Relaxed structures from a DFT study of Al substituting for Si at the coincidence interface of tetragonal WSi2(110) with Ti-terminated TiN(111)

They can include metastable forms and reference structures, such as a clean host or a free molecule. Learned potentials proposed many of the starting structures, and made any amorphous part.

A periodic cell (AlSi53W27), relaxed in r2SCAN:
81
Lattice="9.6348 0 0 0 9.6348 0 4.8174 4.8174 11.7056" pbc="T T T"
W 3.211 3.214 0
W 6.42 3.214 0
W 3.211 6.424 0
W 6.42 6.424 0
Si 1.599 1.603 1.287
Si 4.815 1.603 1.293
Si 8.031 1.603 1.287
Si 1.599 4.819 1.293
Si 4.815 4.819 1.29
Si 8.032 4.82 1.293
Si 1.599 8.035 1.287
Si 4.815 8.036 1.293
Si 8.031 8.035 1.287
Si 3.211 3.214 2.612
Si 6.42 3.214 2.612
Si 9.633 3.194 2.617
Si 3.211 6.423 2.612
Si 6.42 6.423 2.612
Si 9.634 6.444 2.617
Si 3.191 9.636 2.617
Si 6.441 9.636 2.617
Al 9.633 9.636 2.592
W 1.628 1.632 3.926
W 8.003 1.632 3.926
W 4.815 4.819 3.903
W 8.03 4.819 3.901
W 11.236 4.819 3.901
W 1.629 8.006 3.926
W 4.815 8.033 3.901
W 8.002 8.005 3.926
W 4.816 11.239 3.901
Si 3.208 3.211 5.192
Si 6.423 3.212 5.192
Si 9.632 3.215 5.197
Si 3.208 6.427 5.192
Si 6.422 6.427 5.192
Si 9.633 6.423 5.197
Si 3.211 9.637 5.197
Si 6.42 9.636 5.197
Si 9.633 9.636 5.163
Si 4.816 4.818 6.515
Si 8.027 4.819 6.515
Si 11.24 4.818 6.515
Si 4.816 8.029 6.515
Si 8.029 8.031 6.515
Si 11.238 8.031 6.515
Si 4.816 11.242 6.515
Si 8.029 11.24 6.515
Si 11.238 11.24 6.515
W 6.421 3.213 7.804
W 9.633 3.214 7.808
W 12.845 3.213 7.804
W 6.421 6.424 7.804
W 9.633 6.424 7.808
W 12.845 6.424 7.804
W 6.421 9.636 7.808
W 9.633 9.636 7.799
W 12.845 9.636 7.808
Si 4.815 4.819 9.09
Si 8.027 4.819 9.094
Si 11.238 4.819 9.094
Si 4.815 8.031 9.094
Si 8.027 8.03 9.093
Si 11.239 8.031 9.093
Si 4.816 11.242 9.094
Si 8.027 11.242 9.093
Si 11.238 11.242 9.093
Si 6.423 6.426 10.414
Si 9.634 6.424 10.417
Si 12.843 6.425 10.414
Si 6.421 9.636 10.417
Si 9.633 9.636 10.415
Si 12.845 9.636 10.417
Si 6.423 12.846 10.414
Si 9.633 12.848 10.417
Si 12.844 12.846 10.414
W 4.815 4.819 11.668
W 8.031 4.819 11.702
W 11.234 4.819 11.702
W 4.815 8.035 11.702
W 4.816 11.238 11.702

A periodic cell (AlN27Si47Ti36W24), relaxed in r2SCAN with the first 30 atoms held:
135
Lattice="9.0291 0 0 4.4596 7.8509 0 1.1133 0.648 23.2139" pbc="T T T"
N 1.393 0.815 18.825
N 4.409 0.815 18.827
N 7.416 0.819 18.832
N 2.883 3.438 18.827
N 5.902 3.44 18.822
N 8.902 3.415 18.766
N 4.371 6.05 18.832
N 7.362 6.061 18.766
N 10.405 6.061 18.758
Ti 8.887 5.177 19.726
Ti 10.403 2.574 19.937
Ti 7.372 7.781 19.937
Ti 4.415 2.574 20.029
Ti 7.415 2.587 19.98
Ti 5.908 5.177 19.98
Ti 11.872 5.18 19.973
Ti 10.364 7.771 19.973
Ti 13.375 7.789 20.056
Si 8.938 2.495 22.19
Si 11.162 3.832 22.215
Si 6.611 3.853 22.22
Si 6.58 6.546 22.19
Si 11.195 6.52 22.194
Si 8.841 7.819 22.215
W 6.651 1.257 22.339
W 4.374 5.169 22.339
W 8.888 5.178 22.281
W 2.152 1.257 22.361
Si 4.374 2.55 22.499
Si 13.404 7.806 22.52
Si 6.668 1.26 1.338
W 8.915 2.568 1.338
Si 6.659 3.879 1.298
Si 11.164 3.875 1.338
Si 4.388 5.179 1.338
Si 8.892 5.177 1.294
W 6.634 6.487 1.337
Si 8.881 7.797 1.339
Si 2.14 1.248 1.396
W 4.418 2.573 1.369
W 11.132 6.483 1.371
Si 13.414 7.81 1.403
W 1.034 0.598 3.629
W 5.546 0.6 3.62
Si 3.294 1.919 3.636
Si 7.799 1.921 3.615
Si 5.525 3.217 3.635
Si 10.03 3.217 3.618
W 3.262 4.527 3.615
W 7.772 4.527 3.61
Si 5.523 5.834 3.619
Si 10.022 5.832 3.624
Si 7.749 7.131 3.615
Si 12.262 7.136 3.631
Si 6.654 1.25 5.911
Si 2.161 1.255 5.893
W 4.403 2.565 5.892
W 8.937 2.572 5.856
Si 6.664 3.861 5.901
Si 11.179 3.871 5.903
Si 4.381 5.167 5.898
Si 8.886 5.173 5.879
W 6.63 6.486 5.883
W 11.147 6.482 5.875
Si 8.885 7.805 5.902
Si 13.403 7.816 5.902
W 1.082 0.587 8.144
W 7.76 4.556 8.146
Si 10.036 5.835 8.122
Si 12.242 7.132 8.113
W 5.513 0.585 8.179
Si 3.282 1.916 8.227
Al 7.776 1.895 8.185
Si 5.52 3.203 8.221
Si 10.017 3.2 8.179
W 3.257 4.518 8.174
Si 5.504 5.828 8.183
Si 7.754 7.139 8.18
Si 8.92 5.192 10.234
Si 13.367 7.81 10.196
W 8.936 2.582 10.44
W 6.637 6.481 10.405
W 11.14 6.478 10.379
Si 2.102 1.22 10.536
Si 6.711 1.199 10.534
W 4.401 2.57 10.46
Si 6.687 3.879 10.492
Si 11.164 3.909 10.513
Si 4.355 5.253 10.541
Si 8.908 7.772 10.515
Ti 5.874 5.156 12.747
Ti 8.876 5.173 12.703
Ti 13.405 7.803 12.67
Ti 7.382 2.566 12.755
Ti 10.444 2.565 12.763
Ti 11.918 5.174 12.794
Ti 7.386 7.822 12.758
Ti 10.38 7.815 12.793
Ti 4.4 2.567 13.011
N 8.919 1.691 13.903
N 7.387 4.304 13.907
N 10.407 4.307 13.905
N 5.873 6.925 13.901
N 8.881 6.929 13.905
N 11.898 6.929 13.908
N 2.885 1.682 13.978
N 5.926 1.683 13.97
N 4.388 4.329 13.969
Ti 1.406 0.822 15.117
Ti 7.416 0.817 15.126
Ti 8.907 3.441 15.072
Ti 4.37 6.05 15.126
Ti 10.384 6.048 15.082
Ti 7.388 6.052 15.069
Ti 4.405 0.796 15.163
Ti 2.865 3.442 15.164
Ti 5.917 3.448 15.163
N 8.889 5.179 16.327
N 7.415 2.549 16.367
N 10.407 2.547 16.367
N 4.4 2.566 16.407
N 5.875 5.195 16.367
N 11.912 5.196 16.367
N 7.351 7.797 16.366
N 10.398 7.798 16.368
N 13.389 7.797 16.366
Ti 8.92 1.695 17.605
Ti 7.373 4.296 17.571
Ti 10.423 4.302 17.57
Ti 5.874 6.925 17.605
Ti 8.884 6.945 17.57
Ti 11.883 6.921 17.615
Ti 2.905 1.695 17.65
Ti 5.902 1.691 17.662
Ti 4.382 4.304 17.662

A periodic cell (AlN27Si47Ti36W24), relaxed in r2SCAN with the first 30 atoms held:
135
Lattice="9.0291 0 0 4.4596 7.8509 0 1.1133 0.648 23.2139" pbc="T T T"
N 1.393 0.815 18.825
N 4.409 0.815 18.827
N 7.416 0.819 18.832
N 2.883 3.438 18.827
N 5.902 3.44 18.822
N 8.902 3.415 18.766
N 4.371 6.05 18.832
N 7.362 6.061 18.766
N 10.405 6.061 18.758
Ti 8.887 5.177 19.726
Ti 10.403 2.574 19.937
Ti 7.372 7.781 19.937
Ti 4.415 2.574 20.029
Ti 7.415 2.587 19.98
Ti 5.908 5.177 19.98
Ti 11.872 5.18 19.973
Ti 10.364 7.771 19.973
Ti 13.375 7.789 20.056
Si 8.938 2.495 22.19
Si 11.162 3.832 22.215
Si 6.611 3.853 22.22
Si 6.58 6.546 22.19
Si 11.195 6.52 22.194
Si 8.841 7.819 22.215
W 6.651 1.257 22.339
W 4.374 5.169 22.339
W 8.888 5.178 22.281
W 2.152 1.257 22.361
Si 4.374 2.55 22.499
Si 13.404 7.806 22.52
Si 6.667 1.262 1.339
W 8.915 2.569 1.339
Si 6.658 3.88 1.298
Si 11.164 3.877 1.34
Si 4.386 5.181 1.339
Si 8.891 5.179 1.292
W 6.633 6.489 1.339
Si 8.881 7.799 1.34
Si 2.14 1.25 1.395
W 4.417 2.576 1.368
W 11.132 6.484 1.37
Si 13.414 7.812 1.402
W 1.032 0.605 3.631
W 5.544 0.606 3.619
Si 3.294 1.922 3.638
Si 7.797 1.925 3.62
Si 5.523 3.218 3.635
Si 10.027 3.22 3.616
W 3.261 4.528 3.619
W 7.771 4.527 3.607
Si 5.521 5.836 3.62
Si 10.019 5.836 3.626
Si 7.749 7.134 3.616
Si 12.26 7.14 3.625
W 11.124 6.479 5.844
Si 6.661 1.243 5.918
Si 2.159 1.26 5.895
W 4.407 2.569 5.892
W 8.916 2.57 5.886
Si 6.652 3.876 5.885
Si 11.176 3.872 5.904
Si 4.367 5.183 5.918
Si 8.883 5.174 5.881
W 6.635 6.489 5.886
Si 8.883 7.812 5.904
Si 13.413 7.811 5.89
W 7.766 4.524 8.144
Si 10.063 5.861 8.126
Al 12.268 7.144 8.095
W 1.07 0.626 8.151
W 5.509 0.628 8.184
Si 3.289 1.918 8.227
Si 7.798 1.913 8.186
Si 5.524 3.219 8.224
Si 10.042 3.224 8.181
W 3.264 4.486 8.184
Si 5.511 5.842 8.186
Si 7.76 7.145 8.181
Si 8.92 5.196 10.229
Si 13.379 7.791 10.209
W 8.916 2.581 10.403
W 6.645 6.484 10.404
W 11.122 6.477 10.413
Si 2.1 1.226 10.538
Si 6.717 1.187 10.524
W 4.41 2.57 10.464
Si 6.679 3.892 10.509
Si 11.159 3.907 10.515
Si 4.347 5.259 10.524
Si 8.905 7.779 10.515
Ti 7.377 2.566 12.748
Ti 5.871 5.155 12.747
Ti 8.873 5.17 12.701
Ti 13.402 7.805 12.676
Ti 10.443 2.563 12.761
Ti 11.916 5.172 12.795
Ti 7.383 7.822 12.76
Ti 10.378 7.814 12.796
Ti 4.399 2.566 13.013
N 8.916 1.693 13.901
N 7.385 4.303 13.905
N 10.406 4.306 13.905
N 5.871 6.924 13.901
N 8.88 6.928 13.904
N 11.896 6.929 13.911
N 2.882 1.682 13.976
N 5.925 1.685 13.971
N 4.387 4.328 13.971
Ti 1.404 0.822 15.116
Ti 7.416 0.819 15.127
Ti 8.905 3.441 15.069
Ti 4.37 6.05 15.127
Ti 10.383 6.048 15.083
Ti 7.386 6.051 15.069
Ti 4.403 0.797 15.164
Ti 2.863 3.442 15.165
Ti 5.918 3.45 15.162
N 8.888 5.178 16.326
N 7.415 2.549 16.367
N 10.405 2.548 16.366
N 4.399 2.565 16.406
N 5.874 5.195 16.367
N 11.912 5.196 16.367
N 7.351 7.796 16.366
N 10.397 7.798 16.367
N 13.388 7.797 16.367
Ti 8.92 1.695 17.605
Ti 7.373 4.296 17.571
Ti 10.423 4.302 17.57
Ti 5.874 6.925 17.605
Ti 8.884 6.945 17.571
Ti 11.883 6.921 17.615
Ti 2.904 1.695 17.651
Ti 5.902 1.691 17.662
Ti 4.382 4.304 17.662

A periodic cell (AlN27Si47Ti36W24), relaxed in r2SCAN with the first 30 atoms held:
135
Lattice="9.0291 0 0 4.4596 7.8509 0 1.1133 0.648 23.2139" pbc="T T T"
N 1.393 0.815 18.825
N 4.409 0.815 18.827
N 7.416 0.819 18.832
N 2.883 3.438 18.827
N 5.902 3.44 18.822
N 8.902 3.415 18.766
N 4.371 6.05 18.832
N 7.362 6.061 18.766
N 10.405 6.061 18.758
Ti 8.887 5.177 19.726
Ti 10.403 2.574 19.937
Ti 7.372 7.781 19.937
Ti 4.415 2.574 20.029
Ti 7.415 2.587 19.98
Ti 5.908 5.177 19.98
Ti 11.872 5.18 19.973
Ti 10.364 7.771 19.973
Ti 13.375 7.789 20.056
Si 8.938 2.495 22.19
Si 11.162 3.832 22.215
Si 6.611 3.853 22.22
Si 6.58 6.546 22.19
Si 11.195 6.52 22.194
Si 8.841 7.819 22.215
W 6.651 1.257 22.339
W 4.374 5.169 22.339
W 8.888 5.178 22.281
W 2.152 1.257 22.361
Si 4.374 2.55 22.499
Si 13.404 7.806 22.52
Si 6.668 1.262 1.338
W 8.916 2.57 1.339
Si 6.659 3.881 1.297
Si 11.164 3.878 1.339
Si 4.387 5.181 1.338
Si 8.893 5.18 1.293
W 6.634 6.49 1.339
Si 8.881 7.799 1.339
Si 2.141 1.251 1.395
W 4.418 2.576 1.368
W 11.132 6.484 1.37
Si 13.414 7.813 1.403
W 1.033 0.606 3.632
W 5.547 0.603 3.618
Si 3.294 1.922 3.635
Si 7.8 1.927 3.616
Si 5.525 3.221 3.634
Si 10.03 3.223 3.618
W 3.259 4.533 3.618
W 7.776 4.531 3.607
Si 5.524 5.839 3.616
Si 10.022 5.839 3.627
Si 7.752 7.137 3.617
Si 12.26 7.141 3.628
Si 2.157 1.26 5.906
Si 6.661 1.26 5.9
W 4.422 2.579 5.866
W 8.917 2.571 5.884
Si 6.656 3.879 5.884
Si 11.189 3.869 5.917
Si 4.382 5.177 5.9
Si 8.886 5.177 5.878
W 6.636 6.491 5.884
W 11.144 6.491 5.874
Si 8.886 7.826 5.917
Si 13.405 7.808 5.886
W 1.017 0.597 8.141
W 7.755 4.519 8.147
Si 10.035 5.846 8.122
Si 12.254 7.137 8.116
W 5.582 0.589 8.176
Al 3.271 1.909 8.231
Si 7.79 1.92 8.182
Si 5.496 3.204 8.221
Si 10.043 3.213 8.177
W 3.264 4.571 8.176
Si 5.512 5.833 8.182
Si 7.75 7.154 8.177
Si 8.919 5.197 10.232
Si 13.377 7.791 10.217
W 8.916 2.58 10.401
W 6.642 6.486 10.401
W 11.134 6.485 10.385
Si 2.107 1.232 10.532
Si 6.717 1.199 10.537
W 4.426 2.581 10.5
Si 6.683 3.895 10.502
Si 11.173 3.899 10.495
Si 4.356 5.256 10.537
Si 8.904 7.797 10.494
Ti 7.377 2.567 12.748
Ti 5.871 5.154 12.747
Ti 8.871 5.168 12.7
Ti 13.398 7.803 12.678
Ti 10.443 2.563 12.759
Ti 11.915 5.17 12.789
Ti 7.382 7.822 12.758
Ti 10.375 7.815 12.79
Ti 4.399 2.566 13.029
N 8.916 1.691 13.9
N 7.385 4.303 13.906
N 10.405 4.306 13.901
N 5.87 6.925 13.9
N 8.878 6.928 13.901
N 11.894 6.928 13.908
N 2.88 1.681 13.98
N 5.926 1.682 13.974
N 4.385 4.33 13.973
Ti 1.403 0.822 15.116
Ti 7.414 0.819 15.126
Ti 8.904 3.44 15.068
Ti 4.369 6.049 15.127
Ti 10.382 6.048 15.079
Ti 7.385 6.051 15.068
Ti 4.402 0.793 15.166
Ti 2.86 3.443 15.166
Ti 5.919 3.45 15.165
N 8.888 5.178 16.326
N 7.415 2.548 16.367
N 10.404 2.547 16.367
N 4.399 2.565 16.408
N 5.874 5.196 16.367
N 11.91 5.197 16.367
N 7.35 7.796 16.367
N 10.397 7.797 16.367
N 13.388 7.797 16.367
Ti 8.92 1.695 17.605
Ti 7.373 4.296 17.57
Ti 10.422 4.302 17.57
Ti 5.874 6.925 17.605
Ti 8.884 6.944 17.57
Ti 11.882 6.92 17.614
Ti 2.904 1.695 17.651
Ti 5.902 1.691 17.662
Ti 4.382 4.303 17.662

A periodic cell (AlN27Si47Ti36W24), relaxed in r2SCAN with the first 30 atoms held:
135
Lattice="9.0291 0 0 4.4596 7.8509 0 1.1133 0.648 23.2139" pbc="T T T"
N 1.393 0.815 18.825
N 4.409 0.815 18.827
N 7.416 0.819 18.832
N 2.883 3.438 18.827
N 5.902 3.44 18.822
N 8.902 3.415 18.766
N 4.371 6.05 18.832
N 7.362 6.061 18.766
N 10.405 6.061 18.758
Ti 8.887 5.177 19.726
Ti 10.403 2.574 19.937
Ti 7.372 7.781 19.937
Ti 4.415 2.574 20.029
Ti 7.415 2.587 19.98
Ti 5.908 5.177 19.98
Ti 11.872 5.18 19.973
Ti 10.364 7.771 19.973
Ti 13.375 7.789 20.056
Si 8.938 2.495 22.19
Si 11.162 3.832 22.215
Si 6.611 3.853 22.22
Si 6.58 6.546 22.19
Si 11.195 6.52 22.194
Si 8.841 7.819 22.215
W 6.651 1.257 22.339
W 4.374 5.169 22.339
W 8.888 5.178 22.281
W 2.152 1.257 22.361
Si 4.374 2.55 22.499
Si 13.404 7.806 22.52
Si 6.667 1.263 1.337
W 8.915 2.571 1.338
Si 6.659 3.881 1.298
Si 11.163 3.878 1.338
Si 4.387 5.182 1.338
Si 8.892 5.18 1.294
W 6.633 6.489 1.337
Si 8.88 7.799 1.339
Si 2.14 1.251 1.396
W 4.417 2.577 1.369
W 11.132 6.484 1.371
Si 13.414 7.813 1.403
W 1.034 0.605 3.629
W 5.543 0.605 3.615
Si 3.292 1.922 3.64
Si 7.798 1.926 3.62
Si 5.523 3.22 3.632
Si 10.029 3.222 3.613
W 3.259 4.532 3.621
W 7.772 4.533 3.61
Si 5.522 5.84 3.617
Si 10.019 5.839 3.628
Si 7.749 7.137 3.617
Si 12.259 7.143 3.627
Si 2.147 1.273 5.908
Si 6.655 1.261 5.901
W 4.405 2.568 5.893
W 8.898 2.558 5.856
Si 6.65 3.879 5.886
Si 11.181 3.883 5.913
Si 4.38 5.175 5.9
Si 8.888 5.163 5.894
W 6.635 6.497 5.883
W 11.144 6.498 5.875
Si 8.886 7.814 5.9
Si 13.404 7.806 5.888
W 1.046 0.574 8.145
W 7.724 4.543 8.146
Si 10.048 5.848 8.119
Si 12.254 7.144 8.117
W 5.55 0.613 8.174
Si 3.284 1.927 8.227
Si 7.817 1.931 8.18
Si 5.522 3.214 8.222
Al 10.058 3.236 8.183
W 3.293 4.546 8.181
Si 5.511 5.841 8.181
Si 7.762 7.152 8.182
Si 8.926 5.172 10.214
Si 13.371 7.792 10.216
W 8.897 2.567 10.44
W 6.642 6.491 10.405
W 11.134 6.493 10.38
Si 2.089 1.235 10.521
Si 6.705 1.198 10.538
W 4.406 2.56 10.46
Si 6.673 3.894 10.508
Si 11.159 3.909 10.509
Si 4.352 5.254 10.54
Si 8.905 7.773 10.515
Ti 5.872 5.157 12.749
Ti 8.872 5.172 12.692
Ti 13.401 7.804 12.681
Ti 7.381 2.564 12.752
Ti 10.445 2.563 12.763
Ti 11.913 5.171 12.793
Ti 7.382 7.822 12.757
Ti 10.377 7.813 12.794
Ti 4.4 2.566 13.011
N 8.917 1.691 13.906
N 7.386 4.303 13.905
N 10.403 4.306 13.903
N 5.871 6.925 13.902
N 8.878 6.929 13.902
N 11.895 6.928 13.909
N 2.883 1.682 13.976
N 5.924 1.683 13.972
N 4.386 4.329 13.969
Ti 1.405 0.822 15.118
Ti 7.413 0.818 15.128
Ti 8.905 3.441 15.07
Ti 4.368 6.048 15.127
Ti 10.381 6.048 15.081
Ti 7.386 6.052 15.068
Ti 4.402 0.797 15.163
Ti 2.864 3.442 15.164
Ti 5.915 3.449 15.163
N 8.888 5.178 16.326
N 7.414 2.549 16.367
N 10.406 2.548 16.367
N 4.399 2.566 16.406
N 5.874 5.195 16.366
N 11.911 5.196 16.367
N 7.35 7.796 16.367
N 10.396 7.797 16.367
N 13.388 7.797 16.367
Ti 8.92 1.695 17.605
Ti 7.373 4.296 17.57
Ti 10.422 4.302 17.57
Ti 5.874 6.925 17.605
Ti 8.884 6.945 17.57
Ti 11.883 6.921 17.616
Ti 2.904 1.695 17.65
Ti 5.902 1.691 17.662
Ti 4.382 4.304 17.662

A periodic cell (AlN27Si47Ti36W24), relaxed in r2SCAN with the first 30 atoms held:
135
Lattice="9.0291 0 0 4.4596 7.8509 0 1.1133 0.648 23.2139" pbc="T T T"
N 1.393 0.815 18.825
N 4.409 0.815 18.827
N 7.416 0.819 18.832
N 2.883 3.438 18.827
N 5.902 3.44 18.822
N 8.902 3.415 18.766
N 4.371 6.05 18.832
N 7.362 6.061 18.766
N 10.405 6.061 18.758
Ti 8.887 5.177 19.726
Ti 10.403 2.574 19.937
Ti 7.372 7.781 19.937
Ti 4.415 2.574 20.029
Ti 7.415 2.587 19.98
Ti 5.908 5.177 19.98
Ti 11.872 5.18 19.973
Ti 10.364 7.771 19.973
Ti 13.375 7.789 20.056
Si 8.938 2.495 22.19
Si 11.162 3.832 22.215
Si 6.611 3.853 22.22
Si 6.58 6.546 22.19
Si 11.195 6.52 22.194
Si 8.841 7.819 22.215
W 6.651 1.257 22.339
W 4.374 5.169 22.339
W 8.888 5.178 22.281
W 2.152 1.257 22.361
Si 4.374 2.55 22.499
Si 13.404 7.806 22.52
Si 6.667 1.26 1.339
W 8.914 2.569 1.339
Si 6.658 3.879 1.297
Si 11.163 3.876 1.339
Si 4.386 5.18 1.339
Si 8.891 5.178 1.293
W 6.633 6.487 1.339
Si 8.88 7.798 1.339
Si 2.14 1.249 1.396
W 4.417 2.575 1.368
W 11.131 6.483 1.37
Si 13.414 7.811 1.401
W 1.033 0.604 3.626
W 5.542 0.603 3.619
Si 3.293 1.919 3.639
Si 7.799 1.921 3.618
Si 5.522 3.216 3.633
Si 10.029 3.217 3.618
W 3.26 4.525 3.619
W 7.772 4.526 3.613
Si 5.521 5.837 3.618
Si 10.019 5.834 3.622
Si 7.749 7.135 3.618
Si 12.261 7.139 3.628
W 11.164 6.499 5.844
Si 2.156 1.256 5.892
Si 6.656 1.258 5.902
W 4.399 2.562 5.892
W 8.918 2.558 5.886
Si 6.65 3.872 5.888
Si 11.171 3.887 5.919
Si 4.38 5.168 5.902
Si 8.875 5.167 5.882
W 6.628 6.492 5.886
Si 8.896 7.796 5.919
Si 13.405 7.804 5.89
W 1.037 0.604 8.143
Al 10.019 5.832 8.099
Si 12.224 7.115 8.12
W 5.541 0.642 8.183
Si 3.278 1.908 8.229
Si 7.79 1.905 8.182
Si 5.513 3.209 8.223
Si 10.033 3.215 8.185
W 3.295 4.5 8.183
W 7.732 4.5 8.152
Si 5.503 5.833 8.182
Si 7.751 7.136 8.184
Si 8.913 5.186 10.226
Si 13.37 7.78 10.211
W 8.914 2.564 10.404
W 6.632 6.484 10.404
W 11.15 6.489 10.413
Si 2.093 1.219 10.538
Si 6.707 1.196 10.538
W 4.393 2.555 10.464
Si 6.672 3.884 10.511
Si 11.15 3.916 10.498
Si 4.353 5.238 10.539
Si 8.912 7.758 10.497
Ti 8.876 5.172 12.697
Ti 13.403 7.807 12.679
Ti 7.38 2.567 12.751
Ti 10.446 2.564 12.758
Ti 5.873 5.158 12.751
Ti 11.915 5.174 12.796
Ti 7.385 7.825 12.757
Ti 10.378 7.815 12.795
Ti 4.401 2.569 13.013
N 8.919 1.694 13.901
N 7.387 4.305 13.905
N 10.406 4.306 13.903
N 5.873 6.926 13.901
N 8.879 6.93 13.903
N 11.898 6.93 13.914
N 2.884 1.683 13.976
N 5.927 1.685 13.971
N 4.388 4.33 13.971
Ti 1.406 0.824 15.117
Ti 7.416 0.82 15.128
Ti 8.907 3.441 15.069
Ti 10.383 6.049 15.081
Ti 4.371 6.051 15.129
Ti 7.387 6.053 15.069
Ti 4.405 0.798 15.163
Ti 2.865 3.444 15.164
Ti 5.918 3.45 15.164
N 8.889 5.179 16.326
N 7.415 2.55 16.367
N 10.406 2.548 16.366
N 4.4 2.566 16.406
N 5.875 5.196 16.367
N 11.912 5.197 16.368
N 7.351 7.797 16.366
N 10.397 7.798 16.367
N 13.389 7.798 16.367
Ti 2.905 1.695 17.65
Ti 8.92 1.695 17.605
Ti 7.373 4.296 17.57
Ti 10.423 4.302 17.57
Ti 5.874 6.926 17.605
Ti 8.884 6.945 17.571
Ti 11.883 6.921 17.615
Ti 5.902 1.691 17.662
Ti 4.382 4.304 17.662

A periodic cell (AlN27Si47Ti36W24), relaxed in r2SCAN with the first 30 atoms held:
135
Lattice="9.0291 0 0 4.4596 7.8509 0 1.1133 0.648 23.2139" pbc="T T T"
N 1.393 0.815 18.825
N 4.409 0.815 18.827
N 7.416 0.819 18.832
N 2.883 3.438 18.827
N 5.902 3.44 18.822
N 8.902 3.415 18.766
N 4.371 6.05 18.832
N 7.362 6.061 18.766
N 10.405 6.061 18.758
Ti 8.887 5.177 19.726
Ti 10.403 2.574 19.937
Ti 7.372 7.781 19.937
Ti 4.415 2.574 20.029
Ti 7.415 2.587 19.98
Ti 5.908 5.177 19.98
Ti 11.872 5.18 19.973
Ti 10.364 7.771 19.973
Ti 13.375 7.789 20.056
Si 8.938 2.495 22.19
Si 11.162 3.832 22.215
Si 6.611 3.853 22.22
Si 6.58 6.546 22.19
Si 11.195 6.52 22.194
Si 8.841 7.819 22.215
W 6.651 1.257 22.339
W 4.374 5.169 22.339
W 8.888 5.178 22.281
W 2.152 1.257 22.361
Si 4.374 2.55 22.499
Si 13.404 7.806 22.52
Si 6.667 1.261 1.339
W 8.913 2.569 1.339
Si 6.658 3.879 1.297
Si 11.163 3.876 1.339
Si 4.386 5.18 1.339
Si 8.891 5.178 1.293
W 6.633 6.487 1.339
Si 8.88 7.798 1.339
Si 2.139 1.249 1.395
W 4.417 2.575 1.368
W 11.131 6.483 1.37
Si 13.412 7.81 1.402
W 1.029 0.602 3.626
W 5.545 0.599 3.618
Si 3.291 1.919 3.637
Si 7.797 1.921 3.619
Si 5.523 3.217 3.631
Si 10.027 3.216 3.614
W 3.257 4.53 3.618
W 7.771 4.526 3.613
Si 5.518 5.835 3.619
Si 10.02 5.835 3.625
Si 7.747 7.134 3.614
Si 12.258 7.137 3.63
Si 2.153 1.255 5.892
Si 6.644 1.264 5.915
W 4.385 2.554 5.866
W 8.918 2.559 5.884
Si 6.653 3.875 5.898
Si 11.171 3.873 5.902
Si 4.379 5.156 5.915
Si 8.883 5.172 5.879
W 6.628 6.493 5.884
W 11.146 6.49 5.873
Si 8.883 7.805 5.902
Si 13.403 7.804 5.887
W 1.048 0.612 8.145
W 7.786 4.533 8.144
Si 10.034 5.842 8.122
Si 12.254 7.134 8.116
W 5.541 0.56 8.175
Si 3.307 1.927 8.226
Si 7.789 1.919 8.179
Al 5.531 3.221 8.22
Si 10.043 3.212 8.181
W 3.222 4.543 8.175
Si 5.514 5.827 8.179
Si 7.752 7.148 8.181
Si 8.915 5.189 10.236
Si 13.372 7.783 10.215
W 8.916 2.568 10.401
W 6.636 6.486 10.401
W 11.139 6.485 10.385
Si 2.093 1.22 10.532
Si 6.695 1.207 10.52
W 4.381 2.551 10.498
Si 6.667 3.882 10.504
Si 11.15 3.908 10.511
Si 4.355 5.225 10.519
Si 8.903 7.766 10.511
Ti 7.381 2.566 12.748
Ti 5.873 5.157 12.748
Ti 8.878 5.172 12.701
Ti 13.404 7.807 12.68
Ti 10.447 2.563 12.757
Ti 11.918 5.172 12.79
Ti 7.385 7.825 12.756
Ti 10.378 7.816 12.789
Ti 4.401 2.567 13.028
N 8.919 1.693 13.901
N 7.388 4.305 13.904
N 10.408 4.306 13.902
N 5.873 6.926 13.901
N 8.881 6.93 13.902
N 11.898 6.93 13.909
N 2.883 1.682 13.98
N 5.929 1.684 13.972
N 4.389 4.331 13.972
Ti 1.406 0.823 15.117
Ti 7.416 0.82 15.126
Ti 8.908 3.44 15.069
Ti 4.37 6.05 15.127
Ti 10.385 6.049 15.08
Ti 7.387 6.053 15.068
Ti 4.406 0.795 15.165
Ti 2.864 3.445 15.165
Ti 5.921 3.451 15.166
N 8.889 5.179 16.326
N 7.416 2.549 16.367
N 10.406 2.548 16.366
N 4.401 2.566 16.408
N 5.875 5.196 16.367
N 11.912 5.198 16.367
N 7.351 7.796 16.366
N 10.399 7.797 16.367
N 13.389 7.798 16.367
Ti 2.905 1.695 17.65
Ti 8.92 1.695 17.605
Ti 7.374 4.296 17.57
Ti 10.423 4.303 17.57
Ti 5.875 6.925 17.605
Ti 8.885 6.945 17.57
Ti 11.883 6.921 17.615
Ti 5.902 1.691 17.663
Ti 4.382 4.304 17.663
